Relaxed crystal structures

Ba24Sc23SbO60 (Pm), relaxed in r2SCAN:
{"group": "Pm", "cell": {"a": 11.891, "b": 12.109, "c": 13.145, "beta": 116.65}, "sites": [["Ba", "1a", 0, 0, 0], ["Ba", "1a", 0.1045, 0, 0.7461], ["Ba", "1a", 0.2295, 0, 0.4941], ["Ba", "1a", 0.3721, 0, 0.2441], ["Ba", "1a", 0.4999, 0, 0.0001], ["Ba", "1a", 0.6092, 0, 0.7462], ["Ba", "1a", 0.7312, 0, 0.4986], ["Ba", "1a", 0.872, 0, 0.2447], ["Ba", "2c", 0.1034, 0.3334, 0.7455], ["Ba", "2c", 0.2329, 0.3334, 0.5037], ["Ba", "2c", 0.371, 0.3345, 0.2458], ["Ba", "2c", 0.4987, 0.3331, 0], ["Ba", "2c", 0.6005, 0.3332, 0.7458], ["Ba", "2c", 0.7316, 0.333, 0.4999], ["Ba", "2c", 0.8724, 0.333, 0.2452], ["Ba", "2c", 0.9997, 0.3338, 0.9983], ["Sc", "1b", 0.1046, 0.5, 0.2387], ["Sc", "1b", 0.239, 0.5, 0.0004], ["Sc", "1b", 0.4994, 0.5, 0.5074], ["Sc", "1b", 0.6047, 0.5, 0.2407], ["Sc", "1b", 0.7398, 0.5, 0.0057], ["Sc", "1b", 0.866, 0.5, 0.7394], ["Sc", "1b", 0.9959, 0.5, 0.5008], ["Sc", "2c", 0.1045, 0.1678, 0.2394], ["Sc", "2c", 0.2373, 0.1666, 0.0047], ["Sc", "2c", 0.3677, 0.1604, 0.7372], ["Sc", "2c", 0.4994, 0.166, 0.5044], ["Sc", "2c", 0.6041, 0.1673, 0.2398], ["Sc", "2c", 0.7373, 0.1666, 0.0048], ["Sc", "2c", 0.8667, 0.1667, 0.7397], ["Sc", "2c", 0.9991, 0.166, 0.5044], ["Sb", "1b", 0.3595, 0.5, 0.7616], ["O", "1a", 0.1526, 0, 0.2699], ["O", "1a", 0.2541, 0, 0.9747], ["O", "1a", 0.3466, 0, 0.7775], ["O", "1a", 0.4517, 0, 0.4679], ["O", "1a", 0.6513, 0, 0.2716], ["O", "1a", 0.757, 0, 0.9738], ["O", "1a", 0.8502, 0, 0.7728], ["O", "1a", 0.9476, 0, 0.4705], ["O", "1b", 0.046, 0.5, 0.3678], ["O", "1b", 0.0521, 0.5, 0.8705], ["O", "1b", 0.1679, 0.5, 0.6227], ["O", "1b", 0.1928, 0.5, 0.1281], ["O", "1b", 0.4082, 0.5, 0.6323], ["O", "1b", 0.4344, 0.5, 0.1149], ["O", "1b", 0.5512, 0.5, 0.3758], ["O", "1b", 0.5592, 0.5, 0.8693], ["O", "1b", 0.6685, 0.5, 0.6332], ["O", "1b", 0.6918, 0.5, 0.1306], ["O", "1b", 0.9096, 0.5, 0.6121], ["O", "1b", 0.9344, 0.5, 0.111], ["O", "2c", 0.0513, 0.1668, 0.3715], ["O", "2c", 0.0523, 0.1672, 0.8718], ["O", "2c", 0.1552, 0.3343, 0.2726], ["O", "2c", 0.1694, 0.1648, 0.6313], ["O", "2c", 0.1946, 0.1681, 0.1324], ["O", "2c", 0.2552, 0.3317, 0.9702], ["O", "2c", 0.3572, 0.3251, 0.7562], ["O", "2c", 0.4094, 0.158, 0.6093], ["O", "2c", 0.4344, 0.1682, 0.1121], ["O", "2c", 0.4482, 0.3353, 0.4773], ["O", "2c", 0.5509, 0.1699, 0.3716], ["O", "2c", 0.5528, 0.1638, 0.8723], ["O", "2c", 0.6541, 0.3342, 0.2721], ["O", "2c", 0.67, 0.1661, 0.631], ["O", "2c", 0.694, 0.1667, 0.1324], ["O", "2c", 0.7541, 0.3329, 0.973], ["O", "2c", 0.8509, 0.3332, 0.7711], ["O", "2c", 0.9099, 0.1664, 0.6124], ["O", "2c", 0.9346, 0.1676, 0.1124], ["O", "2c", 0.9487, 0.3327, 0.4721]]}
